Relaxed structures from a DFT study of interstitial H in amorphous In-Ga-Zn oxide (In:Ga:Zn = 1:3:6)

They can include metastable forms and reference structures, such as a clean host or a free molecule. Learned potentials proposed many of the starting structures, and made any amorphous part.

A periodic cell (Ga21HIn7O84Zn42, charge +1), relaxed in r2SCAN:
155
Lattice="12.4841 0 0 0 12.4841 0 0 0 12.4841" pbc="T T T"
O 6.871 2.971 0.066
Ga 3.611 7.496 0.067
Zn 1.238 5.016 0.172
O 0.46 10.837 0.319
Zn 6.192 4.699 0.549
O 9.684 2.683 0.756
Zn 2.25 11.448 0.823
Zn 11.102 4.055 0.852
O 2.477 6.206 1.055
O 11.196 0.445 1.202
O 1.552 0.792 1.159
O 8.069 0.226 1.254
O 9.427 5.404 1.316
In 10.803 7.049 1.282
O 4.711 1.319 1.414
O 0.261 8.195 1.425
O 6.184 10.235 1.494
Zn 6.613 1.724 1.576
Zn 3.831 3.071 1.624
O 0.47 3.805 1.568
O 4.531 7.588 1.668
Ga 9.619 1.177 1.816
O 5.202 4.499 2.193
O 10.207 8.824 2.206
Ga 0.203 0.357 2.341
Zn 1.222 6.82 2.439
Ga 5.712 8.727 2.418
Zn 3.888 5.893 2.473
Zn 7.35 11.359 2.617
O 2.794 11.226 2.653
Zn 4.148 0.014 2.798
Zn 8.818 4.267 2.752
O 7.279 7.893 2.813
O 7.595 2.633 2.975
O 11.872 6.52 3.141
In 12.114 9.254 3.108
Ga 1.141 3.261 3.176
O 2.98 3.196 3.397
Ga 8.812 8.825 3.357
O 12.135 11.368 3.393
O 6.003 12.416 3.431
O 9.743 0.836 3.637
O 0.324 1.677 3.62
O 10.539 3.763 3.585
Zn 6.212 3.863 3.798
O 2.662 6.598 3.845
O 8.604 10.589 3.813
O 4.972 9.175 4.026
Ga 11.536 5.134 4.242
Zn 1.737 11.151 4.197
O 7.76 4.943 4.344
O 1.466 9.164 4.339
Zn 10.309 11.433 4.349
Zn 11.079 2.105 4.411
Zn 7.241 6.751 4.392
Zn 3.231 8.46 4.42
Zn 8.178 1.635 4.526
O 0.754 4.448 4.627
O 8.92 7.658 4.779
O 3.846 0.728 4.854
Ga 3.65 2.584 5.03
O 11.34 8.991 5.048
Ga 5.511 12.468 5.175
O 5.394 3.11 5.369
Ga 1.887 5.821 5.351
Ga 10.451 7.555 5.707
O 10.702 5.655 5.848
O 7.109 0.635 5.89
In 5.814 9.19 5.906
O 1.355 11.662 5.927
Zn 8.845 4.764 5.976
O 8.691 2.811 6.133
Zn 0.56 8.897 6.076
O 11.348 1.697 6.247
O 6.448 7.132 6.152
O 3.305 5.215 6.343
O 0.697 6.892 6.27
O 5.064 11.116 6.344
O 10.242 11.391 6.325
O 2.421 2.446 6.411
O 3.923 8.221 6.364
Zn 2.557 0.418 6.622
Zn 6.732 2.501 6.685
Zn 4.724 6.415 6.848
Zn 12.14 11.961 6.788
Zn 0.503 2.379 6.954
O 7.555 9.665 6.966
In 8.209 11.673 7.032
Ga 9.921 2.077 7.351
Zn 12.082 5.814 7.427
O 10.013 7.928 7.464
In 7.955 7.529 7.649
Zn 10.358 9.809 7.612
O 12.328 9.92 7.638
Zn 2.683 3.998 7.68
O 8.421 5.418 7.813
O 0.703 4.131 7.852
Zn 3.228 8.859 7.951
O 3.848 0.503 8.077
O 0.564 0.708 8.091
O 9.119 0.691 8.219
Ga 4.95 11.519 8.171
O 6.731 2.718 8.55
O 5.39 6.011 8.646
O 10.503 3.204 8.68
O 6.71 11.829 8.656
Zn 5.719 4.213 8.82
O 1.755 8.076 8.819
O 4.264 10.05 9.014
Ga 9.49 4.697 9.097
O 3.774 3.464 9.211
O 11.156 5.707 9.228
Ga 0.54 9.409 9.241
O 9.448 10.457 9.3
Ga 3.711 1.619 9.538
O 7.307 8.227 9.497
Zn 7.41 10.142 9.514
Zn 6.94 1.104 9.612
Zn 10.019 12.366 9.695
Ga 0.937 0.089 9.751
In 12.359 3.988 9.754
O 1.505 10.832 9.922
Zn 2.141 6.907 10.256
In 5.802 7.125 10.411
O 5.172 1.153 10.517
O 11.719 0.164 10.626
O 2.191 1.206 10.55
O 1.448 5.13 10.611
O 11.921 8.735 10.58
Zn 3.196 10.063 10.677
O 8.991 4.351 10.845
Zn 11.334 6.814 10.813
Zn 3.343 4.423 10.889
Zn 9.921 9.303 10.891
O 8.491 1.052 10.959
O 3.918 6.285 11.09
H 11.794 1.911 11.166
O 6.968 10.962 11.33
O 12.233 2.754 11.416
O 2.316 8.481 11.604
O 4.96 8.688 11.602
Ga 8.519 2.809 11.772
O 9.769 7.573 11.782
O 6.742 6.035 11.89
O 9.852 11.003 11.973
Ga 8.29 11.989 12.039
Zn 4.463 0.665 12.146
Zn 8.624 6.001 12.052
Zn 0.576 9.017 12.229
O 3.916 11.248 12.161
Zn 1.482 2.125 12.284
Ga 5.554 10.266 12.278
Ga 11.508 11.78 12.273
O 11.834 5.711 12.379
O 2.936 3.411 12.458

A periodic cell (Ga21HIn7O84Zn42, charge +1), relaxed in HSE06:
155
Lattice="12.4841 0 0 0 12.4841 0 0 0 12.4841" pbc="T T T"
O 6.887 2.984 0.058
Ga 3.614 7.498 0.061
Zn 1.228 5.019 0.182
O 0.461 10.84 0.299
Zn 6.193 4.7 0.546
O 9.694 2.675 0.75
Zn 2.244 11.442 0.838
Zn 11.092 4.069 0.894
O 1.536 0.786 1.148
O 2.471 6.218 1.051
O 8.072 0.233 1.245
O 11.19 0.431 1.208
O 9.431 5.41 1.33
In 10.813 7.045 1.285
O 4.725 1.319 1.41
O 0.26 8.208 1.437
O 6.178 10.225 1.49
Zn 6.625 1.742 1.561
Zn 3.828 3.061 1.621
O 0.463 3.811 1.58
O 4.518 7.605 1.667
Ga 9.621 1.174 1.809
O 5.191 4.501 2.186
O 10.213 8.806 2.197
Ga 0.199 0.353 2.337
Zn 1.233 6.841 2.447
Ga 5.702 8.731 2.424
Zn 3.884 5.906 2.457
Zn 7.346 11.36 2.599
O 2.788 11.252 2.663
Zn 4.158 0.021 2.806
Zn 8.818 4.282 2.779
O 7.266 7.896 2.81
O 7.585 2.645 2.978
O 11.88 6.516 3.131
In 12.103 9.25 3.111
Ga 1.141 3.254 3.175
Ga 8.807 8.819 3.327
O 2.974 3.174 3.397
O 12.135 11.357 3.383
O 6.003 12.392 3.442
O 9.741 0.847 3.629
O 0.319 1.675 3.606
O 10.546 3.777 3.585
Zn 6.205 3.869 3.798
O 8.618 10.582 3.767
O 2.671 6.594 3.852
O 4.979 9.163 4.04
Ga 11.547 5.142 4.239
Zn 1.722 11.13 4.201
O 1.463 9.15 4.334
Zn 10.296 11.438 4.344
Zn 11.084 2.11 4.404
O 7.746 4.956 4.352
Zn 7.24 6.767 4.402
Zn 3.234 8.451 4.441
Zn 8.179 1.642 4.522
O 0.761 4.452 4.616
O 8.924 7.662 4.746
O 3.869 0.73 4.865
Ga 3.653 2.58 5.029
O 11.344 8.966 5.041
Ga 5.525 12.459 5.179
Ga 1.9 5.808 5.349
O 5.389 3.112 5.368
Ga 10.427 7.554 5.699
O 10.703 5.664 5.836
O 7.12 0.627 5.887
In 5.817 9.198 5.914
O 1.372 11.662 5.934
Zn 8.84 4.765 5.983
O 8.686 2.814 6.134
Zn 0.551 8.853 6.069
O 11.341 1.73 6.24
O 6.455 7.153 6.165
O 0.713 6.865 6.277
O 10.239 11.385 6.321
O 2.421 2.44 6.403
O 3.312 5.218 6.352
O 3.938 8.233 6.383
O 5.072 11.118 6.353
Zn 2.589 0.414 6.6
Zn 6.732 2.493 6.682
Zn 12.158 11.922 6.798
Zn 4.727 6.426 6.871
Zn 0.504 2.353 6.974
O 7.554 9.685 6.958
In 8.215 11.682 7.04
Ga 9.923 2.085 7.347
Zn 12.08 5.781 7.411
O 9.981 7.933 7.444
Zn 10.352 9.805 7.611
O 12.323 9.892 7.637
Zn 2.675 3.989 7.67
In 7.943 7.534 7.659
O 8.43 5.435 7.816
O 0.699 4.112 7.866
Zn 3.245 8.886 7.966
O 3.853 0.504 8.082
O 0.531 0.692 8.1
O 9.14 0.688 8.207
Ga 4.962 11.53 8.175
O 6.705 2.715 8.543
O 10.497 3.217 8.671
O 5.393 6.009 8.664
O 6.717 11.838 8.658
Zn 5.686 4.201 8.838
O 1.775 8.088 8.82
O 4.269 10.078 9.028
Ga 9.489 4.702 9.097
O 3.754 3.459 9.217
O 11.155 5.705 9.229
Ga 0.542 9.398 9.239
O 9.451 10.454 9.305
Ga 3.707 1.615 9.539
O 7.28 8.232 9.484
Zn 7.416 10.147 9.517
Zn 6.925 1.115 9.621
Zn 10.018 12.366 9.696
Ga 0.93 0.084 9.751
In 12.353 4.002 9.755
O 1.492 10.828 9.91
Zn 2.152 6.918 10.259
In 5.807 7.116 10.42
O 2.195 1.185 10.543
O 5.162 1.168 10.528
O 11.719 0.169 10.631
O 1.429 5.148 10.612
O 11.932 8.725 10.58
Zn 3.183 10.081 10.679
O 8.989 4.353 10.84
Zn 11.329 6.809 10.818
Zn 3.31 4.427 10.891
Zn 9.94 9.309 10.906
O 8.485 1.056 10.96
H 11.822 1.897 11.125
O 3.921 6.283 11.094
O 6.971 10.96 11.339
O 12.253 2.74 11.373
O 2.325 8.489 11.607
O 4.971 8.674 11.602
Ga 8.534 2.812 11.771
O 9.775 7.575 11.787
O 6.747 6.042 11.895
O 9.854 11.017 11.968
Ga 8.291 11.994 12.034
Zn 4.458 0.646 12.148
Zn 8.629 6.005 12.063
Zn 0.583 9.016 12.235
O 3.922 11.235 12.168
Zn 1.481 2.115 12.27
Ga 5.557 10.249 12.274
Ga 11.51 11.787 12.272
O 11.826 5.716 12.39
O 2.919 3.413 12.462

A periodic cell (Ga21HIn7O84Zn42, charge +1), relaxed in r2SCAN:
155
Lattice="12.4841 0 0 0 12.4841 0 0 0 12.4841" pbc="T T T"
O 6.891 2.959 0.089
Ga 3.609 7.507 0.064
Zn 1.244 5.043 0.161
O 0.468 10.799 0.371
Zn 6.216 4.692 0.556
Zn 2.258 11.507 0.7
O 9.719 2.632 0.769
Zn 11.13 4.022 0.836
O 1.52 0.823 0.938
O 2.481 6.221 1.055
O 8.093 0.219 1.28
O 11.289 0.392 1.301
O 9.427 5.365 1.312
In 10.79 7.021 1.303
O 4.7 1.349 1.441
O 0.248 8.167 1.455
O 6.22 10.203 1.483
Zn 6.624 1.707 1.593
Zn 3.849 3.119 1.616
O 0.498 3.84 1.579
O 4.522 7.607 1.666
Ga 9.696 1.117 1.829
O 5.222 4.526 2.203
O 10.195 8.798 2.233
Ga 0.44 0.24 2.354
Ga 5.713 8.724 2.428
Zn 3.893 5.908 2.467
Zn 1.205 6.78 2.451
Zn 7.318 11.37 2.633
O 2.357 11.664 2.696
Zn 8.839 4.218 2.75
O 7.268 7.883 2.836
Zn 3.986 0.147 2.861
O 7.57 2.622 3.002
In 12.101 9.236 3.129
Ga 1.168 3.247 3.166
O 11.859 6.483 3.158
O 3.009 3.204 3.405
Ga 8.796 8.831 3.375
O 5.858 12.309 3.4
O 12.124 11.332 3.47
O 0.429 1.624 3.595
O 10.56 3.705 3.581
O 9.748 0.82 3.658
Zn 6.22 3.874 3.813
O 8.579 10.596 3.825
O 2.655 6.572 3.85
O 4.937 9.19 4.02
Ga 11.531 5.087 4.249
O 7.795 4.929 4.346
Zn 1.625 11.107 4.343
Zn 11.169 2.029 4.352
Zn 7.252 6.726 4.399
O 1.478 9.143 4.368
Zn 10.305 11.428 4.357
Zn 8.227 1.665 4.545
Zn 3.229 8.409 4.46
O 0.757 4.415 4.632
O 8.901 7.675 4.807
O 3.855 0.773 4.893
Ga 3.66 2.642 5.068
O 11.36 8.94 5.076
Ga 5.505 12.448 5.163
O 5.408 3.144 5.398
Ga 1.886 5.782 5.356
Ga 10.435 7.529 5.719
O 7.11 0.618 5.854
O 10.698 5.632 5.852
In 5.816 9.188 5.895
Zn 8.842 4.746 5.998
O 6.44 7.126 6.144
Zn 0.558 8.843 6.119
O 1.403 11.605 6.099
O 11.357 1.707 6.213
O 8.687 2.798 6.157
O 3.321 5.18 6.329
O 0.721 6.856 6.298
O 5.054 11.11 6.347
O 10.244 11.359 6.337
O 2.42 2.449 6.436
O 3.931 8.207 6.378
Zn 2.611 0.435 6.604
Zn 6.733 2.471 6.694
Zn 4.725 6.399 6.851
Zn 12.132 11.92 6.855
Zn 0.501 2.36 6.967
O 7.546 9.664 6.973
In 8.217 11.674 7.023
Ga 9.948 2.062 7.342
Zn 12.067 5.796 7.43
O 9.995 7.902 7.477
Zn 10.339 9.782 7.64
Zn 2.679 4.004 7.703
In 7.935 7.517 7.654
O 12.306 9.892 7.67
O 8.403 5.403 7.828
O 0.705 4.126 7.853
Zn 3.231 8.894 7.944
O 3.894 0.532 8.066
O 0.432 0.731 8.142
O 9.148 0.678 8.217
Ga 4.968 11.53 8.172
O 6.737 2.699 8.56
O 5.419 6.018 8.643
O 10.509 3.205 8.667
O 6.728 11.834 8.654
Zn 5.767 4.224 8.81
O 1.767 8.114 8.829
O 4.263 10.075 9.02
Ga 9.483 4.681 9.105
O 3.815 3.489 9.203
O 11.144 5.706 9.233
Ga 0.543 9.431 9.275
O 9.465 10.456 9.333
Ga 3.74 1.644 9.524
O 7.31 8.234 9.502
Zn 7.433 10.148 9.516
Zn 6.952 1.095 9.634
In 12.353 3.992 9.746
Zn 10.043 12.373 9.711
Ga 0.92 0.12 9.768
O 1.503 10.864 9.955
Zn 2.136 6.924 10.249
In 5.808 7.133 10.413
O 5.174 1.143 10.53
O 2.177 1.288 10.472
O 1.453 5.139 10.598
O 11.93 8.73 10.605
O 11.722 0.183 10.682
Zn 3.206 10.062 10.681
Zn 11.326 6.812 10.82
O 8.997 4.329 10.856
Zn 3.367 4.454 10.864
Zn 9.938 9.311 10.932
O 8.503 1.04 10.972
O 3.917 6.315 11.075
H 11.779 1.937 11.199
O 6.985 10.973 11.333
O 12.192 2.8 11.428
O 2.313 8.497 11.613
O 4.955 8.704 11.59
Ga 8.542 2.787 11.798
O 9.768 7.567 11.802
O 6.744 6.027 11.885
O 9.88 11.006 12.015
Zn 8.629 5.985 12.052
Ga 8.314 11.98 12.061
Zn 4.486 0.698 12.174
Zn 1.499 2.221 12.194
O 3.939 11.258 12.184
Zn 0.569 8.988 12.263
Ga 5.579 10.263 12.277
Ga 11.541 11.793 12.326
O 2.974 3.461 12.443
O 11.835 5.709 12.382

A periodic cell (Ga21HIn7O84Zn42, charge +1), relaxed in r2SCAN:
155
Lattice="12.4841 0 0 0 12.4841 0 0 0 12.4841" pbc="T T T"
O 6.893 2.956 0.089
Ga 3.617 7.524 0.068
Zn 1.148 5.19 0.159
O 0.461 10.801 0.39
Zn 6.22 4.687 0.553
Zn 2.263 11.518 0.691
O 9.715 2.629 0.769
Zn 11.135 3.995 0.82
O 1.515 0.824 0.917
O 2.495 6.19 1.058
O 8.099 0.218 1.289
O 11.294 0.401 1.312
O 9.41 5.373 1.309
In 10.77 7.026 1.308
O 0.255 8.162 1.448
O 4.744 1.322 1.521
O 0.593 3.773 1.464
O 6.187 10.232 1.478
Zn 6.646 1.701 1.592
Zn 3.912 3.107 1.677
O 4.497 7.625 1.685
Ga 9.698 1.117 1.839
O 5.25 4.545 2.222
O 10.197 8.809 2.221
Ga 0.458 0.242 2.351
Ga 5.704 8.748 2.422
Zn 3.914 5.913 2.484
Zn 1.233 6.823 2.474
Zn 7.316 11.366 2.632
Zn 8.842 4.218 2.747
O 2.35 11.672 2.698
O 7.261 7.903 2.825
Zn 4.012 0.097 2.88
O 7.582 2.622 3.012
Ga 1.189 3.259 3.13
O 11.873 6.469 3.126
In 12.099 9.253 3.113
O 3.024 3.236 3.42
Ga 8.795 8.841 3.365
O 10.607 3.712 3.5
O 12.129 11.342 3.476
O 5.86 12.245 3.456
O 0.444 1.645 3.571
O 9.755 0.832 3.67
Zn 6.239 3.872 3.833
O 8.596 10.604 3.815
O 2.669 6.58 3.855
O 4.941 9.188 4.029
Ga 11.534 5.093 4.238
Zn 11.184 2.046 4.332
O 7.809 4.941 4.344
Zn 1.623 11.103 4.346
Zn 7.248 6.738 4.386
O 1.479 9.136 4.355
Zn 10.309 11.44 4.363
Zn 3.235 8.418 4.473
Zn 8.227 1.663 4.56
O 0.768 4.426 4.589
O 8.905 7.673 4.784
O 3.863 0.782 4.906
Ga 3.67 2.65 5.081
O 11.367 8.925 5.06
Ga 5.507 12.45 5.204
Ga 1.897 5.772 5.35
O 5.418 3.148 5.415
Ga 10.426 7.53 5.714
O 10.7 5.629 5.838
O 7.114 0.629 5.88
In 5.815 9.199 5.904
Zn 8.834 4.758 6.006
O 6.443 7.132 6.141
Zn 0.558 8.823 6.107
O 1.409 11.599 6.104
O 11.36 1.764 6.192
O 8.685 2.811 6.163
O 3.331 5.176 6.327
O 0.728 6.84 6.291
O 10.251 11.353 6.341
O 2.421 2.454 6.443
O 3.93 8.212 6.392
O 5.043 11.11 6.379
Zn 2.623 0.432 6.59
Zn 6.741 2.479 6.726
Zn 4.729 6.404 6.857
Zn 12.136 11.883 6.865
Zn 0.51 2.347 6.978
O 7.552 9.67 6.972
In 8.222 11.68 7.044
Ga 9.96 2.073 7.336
Zn 12.07 5.785 7.425
O 9.987 7.899 7.471
Zn 10.335 9.777 7.648
Zn 2.688 4.01 7.712
In 7.925 7.52 7.663
O 12.308 9.862 7.663
O 8.412 5.411 7.834
O 0.714 4.127 7.865
Zn 3.234 8.894 7.964
O 3.879 0.54 8.068
O 0.376 0.719 8.141
O 9.166 0.686 8.208
Ga 4.956 11.542 8.204
O 6.739 2.718 8.591
O 10.516 3.204 8.677
O 5.426 6.04 8.651
O 6.723 11.844 8.667
Zn 5.744 4.234 8.836
O 1.768 8.095 8.842
O 4.247 10.083 9.042
Ga 9.486 4.676 9.109
O 3.81 3.509 9.216
O 11.158 5.7 9.234
Ga 0.544 9.421 9.275
O 9.463 10.469 9.334
Ga 3.706 1.658 9.522
O 7.307 8.247 9.508
Zn 7.428 10.161 9.532
Zn 6.901 1.105 9.671
Zn 10.038 12.394 9.716
Ga 0.896 0.134 9.772
In 12.365 3.981 9.753
O 1.477 10.871 9.957
Zn 2.161 6.902 10.253
O 2.115 1.346 10.441
In 5.801 7.158 10.427
O 5.124 1.113 10.528
O 11.92 8.736 10.606
O 11.708 0.203 10.7
O 1.477 5.105 10.655
Zn 3.184 10.099 10.701
Zn 11.28 6.835 10.795
O 8.997 4.335 10.86
Zn 9.926 9.331 10.941
O 8.492 1.043 10.971
Zn 3.388 4.418 10.952
O 3.92 6.301 11.099
H 11.783 1.943 11.224
O 6.987 10.971 11.341
O 12.168 2.821 11.452
O 2.307 8.491 11.615
O 4.948 8.731 11.614
Ga 8.542 2.788 11.794
O 9.747 7.583 11.8
O 6.733 6.033 11.886
O 9.877 11.016 12.026
Zn 8.616 5.991 12.054
Ga 8.307 11.985 12.066
Zn 4.326 0.952 12.196
O 3.917 11.335 12.16
Zn 1.48 2.308 12.265
Zn 0.564 9 12.258
Ga 5.535 10.337 12.272
Ga 11.54 11.803 12.336
O 3.278 3.124 12.353
O 11.775 5.716 12.37

A periodic cell (Ga21HIn7O84Zn42, charge +1), relaxed in HSE06:
155
Lattice="12.4841 0 0 0 12.4841 0 0 0 12.4841" pbc="T T T"
O 6.909 2.981 0.088
Ga 3.612 7.513 0.063
Zn 1.239 5.044 0.177
O 0.47 10.809 0.348
Zn 6.218 4.702 0.562
Zn 2.253 11.502 0.725
O 9.731 2.631 0.767
O 1.514 0.821 0.944
Zn 11.122 4.043 0.883
O 2.477 6.237 1.055
O 8.097 0.231 1.275
O 11.287 0.387 1.308
O 9.434 5.377 1.331
In 10.804 7.023 1.308
O 4.715 1.352 1.441
O 0.251 8.187 1.47
O 6.213 10.196 1.483
Zn 6.637 1.732 1.583
Zn 3.843 3.111 1.615
O 0.489 3.854 1.601
O 4.511 7.627 1.669
Ga 9.7 1.12 1.826
O 5.208 4.53 2.201
O 10.204 8.786 2.225
Ga 0.436 0.247 2.359
Ga 5.711 8.726 2.435
Zn 3.89 5.925 2.459
Zn 1.217 6.805 2.462
Zn 7.312 11.377 2.618
O 2.36 11.681 2.707
Zn 8.838 4.242 2.783
O 7.263 7.88 2.825
Zn 3.994 0.159 2.873
O 7.563 2.639 3.01
In 12.091 9.237 3.135
Ga 1.165 3.247 3.173
O 11.868 6.487 3.152
Ga 8.791 8.829 3.342
O 3.001 3.183 3.408
O 5.855 12.288 3.413
O 12.122 11.325 3.461
O 0.418 1.63 3.59
O 10.564 3.727 3.59
O 9.748 0.836 3.654
Zn 6.212 3.882 3.817
O 8.593 10.592 3.779
O 2.666 6.575 3.863
O 4.956 9.169 4.039
Ga 11.544 5.102 4.25
Zn 1.611 11.095 4.341
Zn 11.167 2.042 4.356
O 7.777 4.946 4.36
Zn 7.252 6.749 4.412
O 1.479 9.136 4.366
Zn 10.292 11.435 4.353
Zn 8.229 1.675 4.545
Zn 3.236 8.409 4.482
O 0.764 4.426 4.63
O 8.903 7.69 4.779
O 3.873 0.772 4.904
Ga 3.66 2.631 5.067
O 11.365 8.922 5.07
Ga 5.516 12.442 5.17
O 5.398 3.145 5.398
Ga 1.899 5.78 5.36
Ga 10.412 7.535 5.714
O 10.698 5.648 5.842
O 7.118 0.613 5.853
In 5.822 9.2 5.91
Zn 8.838 4.751 6.007
Zn 0.55 8.813 6.113
O 1.417 11.607 6.097
O 11.349 1.745 6.216
O 8.679 2.804 6.163
O 6.449 7.151 6.164
O 3.325 5.196 6.349
O 0.733 6.839 6.307
O 10.239 11.36 6.335
O 2.42 2.448 6.431
O 3.947 8.227 6.401
O 5.063 11.115 6.359
Zn 2.626 0.434 6.604
Zn 6.729 2.468 6.692
Zn 4.728 6.419 6.88
Zn 12.149 11.888 6.862
Zn 0.5 2.348 6.985
O 7.547 9.691 6.971
In 8.222 11.689 7.035
Ga 9.946 2.076 7.346
Zn 12.066 5.772 7.418
O 9.966 7.912 7.461
Zn 10.333 9.783 7.639
Zn 2.673 4 7.696
In 7.926 7.524 7.67
O 12.301 9.873 7.671
O 8.414 5.422 7.836
O 0.701 4.114 7.871
Zn 3.248 8.926 7.962
O 3.9 0.537 8.076
O 0.426 0.715 8.141
O 9.167 0.68 8.212
Ga 4.98 11.544 8.179
O 6.707 2.699 8.554
O 10.503 3.222 8.666
O 5.422 6.021 8.666
O 6.734 11.847 8.661
Zn 5.731 4.216 8.831
O 1.786 8.13 8.833
O 4.268 10.106 9.038
Ga 9.485 4.692 9.111
O 3.792 3.487 9.215
O 11.144 5.71 9.237
Ga 0.544 9.423 9.274
O 9.469 10.454 9.341
Ga 3.739 1.644 9.531
O 7.283 8.243 9.493
Zn 7.439 10.157 9.523
Zn 6.938 1.112 9.646
Zn 10.045 12.371 9.713
Ga 0.916 0.116 9.767
In 12.351 4.016 9.753
O 1.492 10.862 9.944
Zn 2.149 6.94 10.257
In 5.815 7.129 10.428
O 5.165 1.165 10.547
O 2.183 1.265 10.471
O 1.437 5.165 10.602
O 11.941 8.725 10.608
O 11.725 0.194 10.684
Zn 3.195 10.082 10.686
Zn 11.323 6.813 10.829
O 8.996 4.338 10.857
Zn 3.335 4.463 10.871
O 8.495 1.053 10.978
Zn 9.958 9.323 10.952
O 3.922 6.316 11.085
H 11.797 1.94 11.168
O 6.988 10.975 11.348
O 12.215 2.796 11.395
O 2.323 8.508 11.62
O 4.966 8.695 11.594
Ga 8.556 2.798 11.803
O 9.775 7.575 11.811
O 6.752 6.043 11.897
O 9.884 11.031 12.01
Zn 8.636 5.996 12.068
Ga 8.314 11.993 12.059
Zn 4.48 0.676 12.181
Zn 1.501 2.204 12.183
O 3.941 11.248 12.199
Zn 0.577 8.993 12.271
Ga 5.583 10.251 12.278
Ga 11.547 11.809 12.326
O 11.831 5.719 12.397
O 2.949 3.47 12.452

A periodic cell (Ga21HIn7O84Zn42, charge +1), relaxed in r2SCAN:
155
Lattice="12.4841 0 0 0 12.4841 0 0 0 12.4841" pbc="T T T"
O 6.892 3.003 0.066
Zn 1.116 5.101 0.131
Ga 3.574 7.504 0.078
Zn 11.372 3.628 0.495
O 0.291 10.782 0.499
Zn 6.358 4.779 0.653
O 9.658 2.756 0.816
Zn 2.184 11.399 0.839
O 2.459 6.131 1.045
O 1.512 0.758 1.061
O 11.153 0.496 1.194
O 8.049 0.248 1.257
O 8.777 5.512 1.279
In 10.446 6.745 1.273
O 4.739 1.273 1.49
Zn 6.6 1.735 1.521
O 0.634 3.734 1.49
O 6.086 10.297 1.505
Zn 3.91 3.069 1.656
O 4.465 7.6 1.693
Ga 9.577 1.204 1.843
O 0.824 8.504 1.808
O 10.162 8.723 1.876
O 5.239 4.531 2.221
Ga 0.196 0.406 2.287
Zn 1.166 6.736 2.423
Ga 5.663 8.757 2.39
Zn 3.874 5.878 2.474
Zn 7.338 11.369 2.6
Zn 8.793 4.176 2.653
O 7.24 7.908 2.707
O 2.753 11.253 2.669
In 11.852 9.489 2.798
Zn 4.208 12.408 2.796
O 11.781 6.415 2.924
O 7.562 2.582 2.979
Ga 8.801 8.808 3.118
Ga 1.203 3.264 3.156
O 3.03 3.201 3.418
O 12.135 11.454 3.416
O 10.497 3.741 3.546
O 6.005 12.304 3.534
O 0.339 1.705 3.585
O 8.759 10.566 3.575
O 9.719 0.851 3.662
H 1.49 8.841 3.721
Zn 6.22 3.859 3.831
O 2.644 6.597 3.86
O 5.059 9.147 4.068
Ga 11.502 5.116 4.16
Zn 1.749 11.276 4.222
O 7.774 4.928 4.327
Zn 7.317 6.752 4.294
Zn 11.088 2.114 4.388
Zn 10.289 11.502 4.384
O 0.744 4.486 4.55
O 9.069 7.602 4.468
Zn 8.131 1.627 4.551
Zn 3.458 8.26 4.577
O 1.778 9.232 4.566
O 11.501 8.95 4.83
O 3.826 0.687 4.902
Ga 3.666 2.545 5.054
Ga 5.484 12.441 5.254
O 5.404 3.086 5.399
Ga 1.879 5.797 5.369
Ga 10.496 7.593 5.545
O 10.723 5.68 5.769
O 7.091 0.634 5.94
Zn 8.865 4.763 5.936
In 5.911 9.186 5.943
O 1.322 11.637 5.966
O 8.682 2.808 6.133
O 6.555 7.117 6.094
Zn 0.526 8.911 6.116
O 11.361 1.672 6.217
O 3.321 5.223 6.34
O 0.695 6.904 6.253
O 10.236 11.361 6.325
O 2.409 2.454 6.413
O 5.088 11.068 6.412
O 4.059 8.182 6.478
Zn 2.503 0.419 6.685
Zn 6.731 2.506 6.742
Zn 4.823 6.354 6.83
Zn 12.103 11.975 6.805
O 7.676 9.66 6.914
Zn 0.488 2.4 6.966
In 8.199 11.687 7.079
Ga 9.927 2.065 7.317
O 10.029 7.93 7.297
Zn 12.062 5.822 7.408
Zn 2.709 4.003 7.69
In 7.996 7.492 7.656
Zn 10.314 9.794 7.65
O 12.285 9.885 7.684
O 0.722 4.152 7.848
O 8.473 5.409 7.788
Zn 3.244 8.839 8.005
O 3.872 0.514 8.059
O 0.575 0.712 8.078
O 9.148 0.688 8.213
Ga 4.945 11.513 8.228
O 6.739 2.713 8.608
O 10.548 3.203 8.6
O 5.423 6.001 8.63
O 6.717 11.813 8.694
O 1.727 8.086 8.819
Zn 5.72 4.206 8.922
Ga 9.537 4.668 9.062
O 4.25 10.05 9.071
O 3.774 3.479 9.235
O 11.188 5.69 9.22
Ga 0.508 9.401 9.308
O 9.44 10.431 9.335
O 7.255 8.238 9.447
Ga 3.717 1.626 9.527
Zn 7.417 10.139 9.576
Zn 6.887 1.098 9.683
Zn 10.01 12.379 9.702
Ga 0.907 0.094 9.755
In 12.387 3.912 9.755
O 1.482 10.828 9.945
Zn 2.116 6.909 10.245
In 5.707 7.187 10.364
O 5.127 1.075 10.538
O 2.187 1.191 10.506
O 11.708 12.467 10.573
O 1.45 5.144 10.656
O 11.94 8.705 10.699
Zn 3.15 10.097 10.718
O 9.03 4.316 10.802
Zn 11.308 6.784 10.812
O 8.492 1.049 10.973
Zn 3.348 4.408 10.99
Zn 9.932 9.305 10.962
O 3.863 6.31 11.082
O 12.293 2.838 11.447
O 6.944 10.956 11.359
O 2.267 8.477 11.628
O 4.923 8.726 11.642
O 6.608 5.898 11.673
O 9.684 7.505 11.678
Ga 8.527 2.816 11.772
Zn 8.473 6.008 11.805
O 9.809 10.989 12.034
Ga 8.265 11.991 12.051
Zn 4.199 0.915 12.168
Zn 1.454 2.161 12.22
O 3.831 11.326 12.171
O 3.254 3.042 12.337
Ga 5.462 10.363 12.278
Ga 11.465 11.809 12.267
O 11.691 5.67 12.435
Zn 0.583 8.963 12.402
